Relaxed structures: amorphous Si50Ca25Ge25 oxide

A learned potential made each cell by melting and quenching, and DFT then relaxed it at 0 K.

A cell of the glass, with its volume free (Ca9Ge9O63Si18), relaxed in r2SCAN+rVV10:
99
Lattice="11.1423 0 0 0 11.1423 0 0 0 11.1423" pbc="T T T"
O 9.918 0.889 0.066
O 5.272 3.179 0.158
O 7.483 1.962 0.271
Ca 9.781 8.397 0.545
O 10.684 3.405 0.59
Ge 6.938 3.624 0.644
O 2.108 5.811 0.728
O 6.352 6.469 0.778
Si 8.638 1.034 1.102
O 5.297 0.395 1.236
O 5.885 8.932 1.239
O 10.616 6.06 1.317
O 7.86 10.757 1.295
Si 6.317 10.413 1.829
Si 0.932 6.021 1.923
Si 6.704 7.637 1.905
Ca 3.765 7.333 2.117
O 8.216 7.981 2.127
O 7.405 4.176 2.19
O 10.765 9.553 2.319
O 9.064 1.7 2.454
Ca 9.767 3.815 2.597
O 1.43 7.413 2.625
O 3.849 4.988 2.881
O 1.153 4.879 3.078
O 5.87 7.145 3.21
O 6.462 10.318 3.402
O 2.335 2.723 3.451
Ge 0.308 8.534 3.53
O 3.726 9.063 3.455
Ca 8.761 9.72 3.455
Si 2.625 4.326 3.676
Ca 6.013 4.984 3.806
O 2.673 0.281 4.109
O 0.144 1.208 4.262
Si 1.748 1.551 4.396
O 10.164 7.913 4.474
Si 2.828 9.862 4.481
O 9.439 2.953 4.793
Ca 5.581 8.805 4.771
O 1.373 9.232 4.754
O 8.126 5.547 5.078
Si 10.023 1.471 5.244
O 8.965 0.217 5.255
O 2.912 4.544 5.261
O 6.729 3.2 5.467
O 7.67 9.073 5.523
Ge 8.314 3.984 5.714
O 1.764 2.046 5.926
O 3.646 9.75 5.946
Ca 9.156 7.346 6.286
Si 8.115 10.378 6.322
O 4.52 2.084 6.393
O 4.007 7.048 6.396
Si 5.699 3.142 6.749
O 10.367 1.662 6.835
Ge 3.404 5.323 6.793
O 5.15 4.684 6.85
O 6.882 0.068 7.006
Ge 2.944 2.277 7.131
O 1.813 6.119 7.094
Ge 3.32 8.512 7.152
O 8.845 3.788 7.364
O 9.126 9.771 7.442
O 0.343 3.965 7.455
Si 10.224 2.999 7.735
Si 0.575 5.525 7.923
O 10.351 6.314 7.906
O 1.77 8.847 7.906
O 6.535 2.515 8.013
O 3.016 3.806 8.004
O 2.568 0.979 8.229
Si 6.99 0.975 8.376
O 4.498 8.8 8.445
O 8.536 0.713 8.82
Si 9.32 10.369 8.981
O 10.987 10.369 9.052
O 10.154 2.81 9.334
O 3.499 6.129 9.257
Si 1.14 9.44 9.286
O 6.218 6.836 9.386
O 5.938 0.545 9.544
O 1.066 5.431 9.548
Ge 4.638 7.504 9.604
Si 2.365 0.827 9.82
O 8.726 9.525 10.129
O 2.17 10.405 10.114
O 0.878 8.104 10.241
Ge 2.096 6.775 10.332
O 1.177 1.812 10.352
Ca 3.021 3.89 10.36
O 7.49 4.633 10.448
Ca 10.003 5.163 10.365
Si 7.227 6.276 10.542
O 8.669 6.865 10.479
O 3.599 1.559 10.563
Si 10.769 2.18 10.724
Ge 5.341 1.386 10.963
O 3.549 7.86 10.971

A cell of the glass, with its volume free (Ca9Ge9O63Si18), relaxed in r2SCAN+rVV10:
99
Lattice="11.1889 0 0 0 11.1889 0 0 0 11.1889" pbc="T T T"
Ca 7.321 8.204 0.048
O 8.439 10.179 0.024
O 4.281 7.774 0.345
O 4.965 4.099 0.402
O 9.067 6.996 0.588
Si 10.599 7.418 0.61
O 4.171 1.057 0.675
O 9.903 3.066 0.737
O 2.044 10.63 0.823
O 7.448 4.858 1.124
Ca 8.706 1.158 1.168
Ge 0.349 3.173 1.197
Si 6.141 3.997 1.439
O 2.275 5.728 1.361
O 1.496 1.967 1.727
O 6.577 2.349 1.65
Ge 5.332 1.13 1.947
Ge 3.798 7.976 2.04
Ge 1.343 0.294 2.159
O 10.958 7.458 2.186
O 6.502 11.02 2.223
O 6.958 8.355 2.277
O 2.16 8.412 2.388
O 4.559 9.455 2.542
O 0.495 4.261 2.59
O 10.882 0.004 2.666
Si 1.82 5.14 2.841
Ca 8.246 6.465 2.804
O 4.479 6.656 2.931
Si 6.148 9.547 2.933
O 5.7 4.277 3.017
Si 0.945 7.773 3.244
O 4.619 1.528 3.529
O 8.873 1.477 3.478
O 3.112 4.425 3.489
O 2.392 11.186 3.532
Si 4.535 5.199 3.653
O 1.452 6.362 3.844
Si 10.103 0.619 4
O 8.164 4.704 4.278
Si 3.388 0.894 4.424
O 9.09 7.778 4.356
O 0.407 8.774 4.382
Ca 7.193 2.592 4.511
O 6.179 9.691 4.564
O 9.576 10.473 4.802
Si 10.044 8.866 4.927
O 11.103 1.474 4.964
O 2.506 1.977 5.236
O 5.002 5.37 5.17
O 4.137 11.158 5.559
Ge 8.778 4.901 5.842
Si 5.719 10.709 5.753
O 6.808 0.666 5.934
O 10.518 5.013 6.022
Si 1.107 1.722 6.058
O 8.269 3.345 6.628
O 10.077 8.886 6.558
Ge 4.53 5.814 6.786
O 2.93 6.539 6.781
O 8.083 6.101 6.885
O 0.853 3.071 6.969
O 1.2 0.52 7.112
O 5.547 7.228 7.145
Ca 8.697 10.858 7.063
O 5.532 9.893 7.197
Si 0.057 4.45 7.356
O 4.726 4.528 7.847
Si 6.042 8.519 7.898
O 7.68 8.492 7.9
Ca 2.767 10.415 7.964
O 9.357 1.447 8.143
O 0.881 5.561 8.114
O 1.178 8.31 8.149
Ge 10.664 8.492 8.134
Si 8.761 2.933 8.17
Si 8.203 6.927 8.247
Ge 2.178 6.791 8.354
O 10.114 3.929 8.457
O 9.755 7.138 8.741
O 10.174 10.031 8.842
O 3.408 8.157 8.863
Ca 0.362 1.617 9.12
O 7.779 3.332 9.361
O 7.422 6.324 9.501
O 5.768 8.597 9.525
Ca 5.877 4.528 9.639
O 2.407 0.807 9.699
O 2.61 6.009 9.924
Si 4.248 8.593 10.146
O 3.973 10.157 10.35
Ge 10.064 10.238 10.633
Ca 9.039 4.871 10.698
Si 3.089 0.183 10.994
O 10.709 0.597 10.994
O 1.24 3.842 10.963
O 0.192 6.191 11.048
Si 1.645 5.425 11.064
O 11.018 8.798 11.064

A cell of the glass, with its volume free (Ca9Ge9O63Si18), relaxed in r2SCAN+rVV10:
99
Lattice="10.8906 0 0 0 10.8906 0 0 0 10.8906" pbc="T T T"
O 0.53 0.802 0.14
O 0.957 9.096 0.085
O 8.316 1.371 0.158
O 5.888 3.717 0.198
O 9.543 7.716 0.433
O 7.387 8.858 0.462
Ge 7.213 4.838 0.626
Si 0.24 7.706 0.689
O 5.463 0.53 0.823
O 3.19 5.779 0.807
O 4.752 8.582 1.045
Ca 3.507 3.583 1.305
O 9.943 10.127 1.404
O 8.256 3.846 1.646
O 6.576 6.155 1.574
Ge 8.115 2.06 1.671
Ge 8.593 8.975 1.737
O 0.511 7.808 2.296
Si 5.351 0.808 2.408
Si 4.561 8.772 2.633
O 6.665 1.771 2.718
O 4.196 1.862 2.824
O 1.841 2.686 2.767
O 7.904 10.23 2.86
O 9.268 1.653 3.006
O 4.658 5.015 3.038
Si 5.874 6.075 3.03
O 8.761 7.75 2.993
O 3.035 8.538 3.029
Ca 2.412 6.304 3.09
Ca 1.304 9.861 3.079
O 5.16 10.221 3.053
O 5.36 7.572 3.434
O 0.242 5.624 3.553
Ge 10.215 7.092 3.739
Si 8.751 0.298 3.835
Ca 10.778 3.391 3.785
Si 2.654 1.979 3.99
O 6.979 5.561 4.139
O 2.96 0.314 4.299
Ca 5.709 3.415 4.348
O 10.146 10.5 4.373
O 3.561 3.055 4.86
O 0.281 8.274 4.896
O 7.955 0.735 5.14
O 1.292 1.956 5.113
O 9.265 6.616 5.242
O 5.379 0.553 5.457
O 2.419 5.795 5.512
Si 7.681 6.318 5.492
Si 10.614 9.619 5.687
Si 3.877 10.81 5.657
O 10.25 4.123 5.791
O 6.813 7.535 5.944
Ge 3.31 4.372 6.025
Ca 4.732 7.251 5.997
O 3.781 9.283 6.144
Si 6.766 0.932 6.235
O 4.931 4.916 6.179
O 6.709 2.626 6.287
O 1.01 10.352 6.341
Ca 0.348 6.185 6.507
O 7.696 5.108 6.595
O 3.207 0.842 6.82
Ge 1.447 1.203 6.77
O 9.478 9.498 6.831
O 2.458 3.385 7.277
Ge 10.229 3.437 7.339
Si 7.233 3.786 7.324
O 10.741 1.755 7.451
O 7.068 0.324 7.635
O 8.595 3.181 8.051
O 0.368 8.076 8.058
Ca 2.372 9.366 8.085
O 0.302 4.562 8.3
Si 9.846 8.798 8.284
O 6.174 4.011 8.508
O 1.687 0.591 8.692
O 8.56 7.931 8.707
Ca 8.611 1.019 8.929
Ge 2.03 4.074 8.852
O 2.529 5.755 8.918
O 5.342 1.687 9.41
O 9.938 10.048 9.444
Si 5.262 3.306 9.602
O 3.726 3.696 9.723
O 5.924 7.636 9.659
O 4.559 10.003 9.672
O 3.289 7.865 9.907
Si 1.707 1.385 10.082
O 1.375 2.967 10.077
O 7.91 5.76 10.223
Ge 7.677 7.538 10.164
Si 4.75 8.496 10.344
Si 4.636 0.586 10.351
Si 2.567 6.452 10.394
O 3.146 1.104 10.82
O 0.98 6.551 10.779
Si 10.713 10.264 10.881

A cell of the glass, with its volume free (Ca9Ge9O63Si18), relaxed in r2SCAN+rVV10:
99
Lattice="11.3604 0 0 0 11.3604 0 0 0 11.3604" pbc="T T T"
Ge 10.584 7.351 0.282
Si 5.826 9.905 0.341
O 7.107 8.916 0.396
Si 3.792 5.716 0.451
O 3.441 0.4 0.6
Si 0.901 4.903 0.648
O 8.71 5.08 0.593
O 9.177 10.425 0.671
O 2.487 4.869 0.824
Si 0.227 1.908 1.213
O 0.323 3.521 1.163
O 0.088 6.162 1.347
O 6.806 3.445 1.379
Si 8.441 9.21 1.352
O 9.377 7.854 1.521
O 10.059 1.769 1.842
O 4.136 6.534 1.802
O 5.613 10.542 1.811
Si 7.705 4.744 1.856
Si 3.068 1.05 2.06
O 1.446 1.269 2.076
O 3.937 2.409 2.139
O 6.662 5.995 2.099
O 7.778 0.882 2.825
Si 5.231 6.1 2.902
O 7.891 9.454 2.894
Ge 6.785 10.808 3.085
Si 9.321 1.217 3.177
O 8.564 4.691 3.194
O 3.422 0.077 3.294
Ca 10.019 6.405 3.319
O 5.08 4.566 3.55
O 10.212 11.278 3.561
Ge 3.856 3.277 3.697
O 2.273 3.845 3.83
O 5.355 7.046 4.163
O 9.398 2.239 4.429
O 5.832 11.054 4.492
O 0.087 9.078 4.568
Si 4.303 0.33 4.665
O 4.416 1.994 4.825
Ca 7.045 5.474 4.925
O 0.342 6.482 4.851
O 8.66 7.018 5.045
Ge 10.474 10.456 5.041
Ca 1.143 4.452 5.517
Si 0.443 7.863 5.613
O 8.925 9.895 5.704
Si 8.841 2.724 5.868
O 7.483 3.535 5.932
O 3.671 11.035 5.949
Ca 4.198 7.276 6.011
Ge 8.94 8.212 6.209
O 11.194 0.068 6.311
O 1.9 8.147 6.328
O 3.237 5.352 6.4
O 10.038 3.678 6.515
O 10.652 8.05 6.817
O 8.748 1.451 6.913
O 6.148 6.422 6.938
O 2.111 3.065 6.967
Ca 3.262 1.238 7.403
Si 3.233 4.127 7.46
Ge 10.196 0.702 7.631
O 4.553 3.271 7.791
O 8.088 8.157 7.76
O 0.281 4.849 7.941
Ca 6.588 3.793 7.951
Si 10.605 3.609 8.064
Ge 1.976 8.5 8.069
Si 6.986 6.992 8.169
O 11.109 2.076 8.291
O 3.727 8.366 8.328
O 1.149 9.865 8.636
O 7.799 5.703 8.728
O 1.18 7.111 8.8
O 2.729 4.831 8.896
O 9.757 11.033 8.931
Si 1.292 5.514 9.037
Ca 10.352 8.83 9.062
O 9.606 3.854 9.327
O 6.106 7.571 9.409
O 3.493 0.49 9.487
Ge 4.48 7.93 9.867
O 7.171 3.76 10.196
Ge 8.655 5.105 10.182
O 9.673 6.708 10.238
O 0.609 5.146 10.445
O 3.451 6.749 10.607
Ca 1.563 10.825 10.634
Si 4.477 0.785 10.694
O 5.854 11.207 10.71
Ca 9.31 0.823 10.867
O 5.115 2.259 10.882
O 0.123 8.676 11.042
O 0.16 1.155 11.165
O 4.506 9.105 11.151
Si 6.007 3.522 11.316
O 5.021 4.807 11.333

A cell of the glass, with its volume free (Ca9Ge9O63Si18), relaxed in r2SCAN+rVV10:
99
Lattice="11.2466 0 0 0 11.2466 0 0 0 11.2466" pbc="T T T"
O 10.209 5.176 0
Si 8.863 4.31 0.102
O 3.838 10.727 0.314
Ca 2.145 1.287 0.423
Ca 9.672 7.3 0.396
Si 5.415 10.545 0.414
Ca 1.058 4.642 0.54
Ca 2.181 8.916 0.504
O 5.9 9.003 0.594
O 3.237 4.519 0.678
O 8.837 2.898 0.791
O 0.762 10.68 0.781
O 7.881 5.451 0.851
O 9.239 10.452 0.93
O 5.606 6.619 1.525
O 0.724 7.435 1.542
O 3.994 2.132 1.63
O 5.724 4.034 1.638
Si 10.673 10.594 1.647
O 6.073 0.136 1.696
O 0.775 2.735 1.783
Si 4.098 3.814 1.757
Si 6.592 5.361 1.799
Si 6.12 8.098 1.924
O 7.784 7.945 2.169
O 10.438 0.661 2.646
Ge 5.004 1.146 2.659
O 10.639 9.342 2.787
Si 0.024 7.813 2.931
Si 0.341 1.794 2.973
Ca 8.193 10.143 2.974
O 9.982 6.8 3.069
O 2.559 9.484 3.113
O 1.683 0.824 3.161
O 5.552 8.784 3.222
O 3.674 4.068 3.311
O 7.186 5.553 3.343
O 6.048 2.153 3.593
O 3.586 6.638 3.698
Ge 8.334 6.924 3.676
O 4.113 0.197 3.832
Si 2.56 10.962 3.875
Ge 2.689 8.035 4.168
O 0.967 7.688 4.276
O 11.164 2.492 4.4
O 8.346 2.244 4.519
Si 3.597 5.17 4.482
O 7.067 11.114 4.623
Si 6.955 1.433 4.746
O 8.105 8.43 4.742
O 2.133 5.09 5.199
Ca 5.874 9.344 5.271
O 8.552 6.105 5.362
O 2.025 10.806 5.424
Ge 9.819 2.215 5.471
Ca 6.942 4.358 5.473
O 4.742 4.951 5.576
O 3.59 8.613 5.592
O 6.265 2.012 6.111
Ge 8.409 7.555 6.342
O 9.894 0.783 6.437
O 9.344 3.604 6.448
O 11.161 5.486 6.514
Si 1.513 5.384 6.649
Ge 3.064 10.014 6.59
O 4.577 10.903 6.611
O 6.721 7.727 6.936
O 9.565 8.432 7.224
O 2.05 6.777 7.254
Ge 5.397 1.085 7.365
Si 10.062 4.71 7.399
O 2.011 4.147 7.635
O 6.563 4.612 7.706
O 0.731 1.532 7.797
Ca 4.38 4.317 7.802
O 6.777 0.132 7.914
O 8.914 5.75 7.922
Si 10.533 0.712 7.982
O 2.672 9.362 8.137
O 4.508 6.927 8.244
O 4.421 2.124 8.251
O 10.83 10.38 8.259
Si 5.991 7.553 8.417
Ge 2.849 7.618 8.566
Ge 0.985 3.036 8.666
O 10.775 4.027 8.66
Si 9.851 9.152 8.699
Si 7.577 5.219 8.763
O 5.822 9.071 8.945
O 9.649 1.345 9.117
Si 6.877 10.301 9.101
O 8.378 9.77 9.184
O 6.944 6.635 9.352
O 10.392 8.199 9.816
O 8.052 4.207 9.894
O 1.596 2.905 10.232
O 2.443 7.402 10.176
O 6.407 11.102 10.45
Ca 8.578 1.064 10.96

A cell of the glass, with its volume free (Ca9Ge9O63Si18), relaxed in r2SCAN+rVV10:
99
Lattice="11.2331 0 0 0 11.2331 0 0 0 11.2331" pbc="T T T"
O 8.838 4.744 0.164
O 7.641 8.569 0.201
Ca 2.249 1.251 0.348
Si 5.768 1.255 0.281
O 1.133 7.92 0.671
Si 9.077 8.112 0.827
Si 2.255 9.018 1.024
O 1.548 10.452 1.378
O 3.086 3.023 1.62
Ge 3.751 4.735 1.679
Si 8.927 5.189 1.653
O 9.775 9.295 1.694
O 5.807 1.607 1.871
O 8.914 6.865 1.86
O 4.962 6.248 2.199
O 3.313 0.608 2.258
O 3.129 8.564 2.292
O 10.28 4.68 2.439
O 2.494 5.723 2.429
O 7.605 4.729 2.517
Ge 4.242 2.081 2.655
O 4.922 3.947 2.868
Ge 3.56 7.029 3.037
Ge 1.915 11.016 3.092
O 9.725 0.251 3.169
Si 10.095 9.87 3.193
O 0.961 1.301 3.406
Ge 6.169 5.198 3.422
O 0.475 9.801 3.599
O 9.793 2.65 3.942
Si 10.663 1.284 4.02
Ca 7.355 1.899 3.987
Si 10.474 4.213 4.002
O 9.205 9.179 4.323
O 4.265 1.889 4.385
O 6.291 6.637 4.389
O 2.961 10.458 4.417
O 6.118 11.202 4.406
Ca 8.496 7.07 4.487
O 0.658 3.94 4.719
O 3.407 7.32 4.705
O 6.671 4.033 4.819
O 9.658 5.259 4.908
Ge 4.508 0.095 5.062
Ca 1.595 8.61 5.239
O 10.833 0.681 5.511
Ca 2.4 2.736 5.481
Ca 7.652 10.209 5.817
O 8.071 1.169 6.016
Ca 5.088 7.539 6.164
O 4.587 4.527 6.265
O 4.771 9.878 6.293
Si 6.243 4.335 6.356
O 3.62 0.814 6.496
O 7.642 8.017 6.505
O 1.026 6.922 6.64
Ca 10.93 4.981 6.794
O 1.463 10.497 6.782
Si 0.371 0.454 6.894
O 6.672 5.737 7.088
Si 8.132 2.202 7.246
O 6.717 3.078 7.223
O 1.111 1.841 7.281
Ge 3.278 10.415 7.253
O 9.369 3.189 7.375
O 2.909 8.613 7.412
O 2.373 3.877 7.491
Si 3.714 4.74 7.629
Si 7.814 6.851 7.621
Si 2.053 7.284 7.804
O 9.209 6.142 7.875
O 3.379 6.294 7.854
O 10.529 0.031 8.03
O 7.941 1.405 8.693
Ge 1.376 2.828 8.785
O 4.692 4.245 8.803
O 3.58 10.819 8.936
O 7.194 7.443 9.03
O 0.245 4.063 9.075
O 1.274 7.274 9.231
O 7.848 10.044 9.216
Ca 9.313 4.374 9.365
Si 10.981 0.06 9.6
Si 8.143 0.304 9.819
O 0.773 1.296 9.851
O 2.826 2.767 9.926
Si 7.084 8.772 9.917
O 5.53 9.207 9.949
O 0.467 9.89 9.96
Si 4.217 3.61 10.193
Si 4.257 10.128 10.215
Ge 0.352 8.184 10.363
O 9.633 0.29 10.459
O 5.363 2.596 10.713
O 9.942 7.74 10.71
O 3.17 9.211 10.951
O 7.17 0.632 11.073
O 4.582 0.178 11.181
O 4.037 4.87 11.191
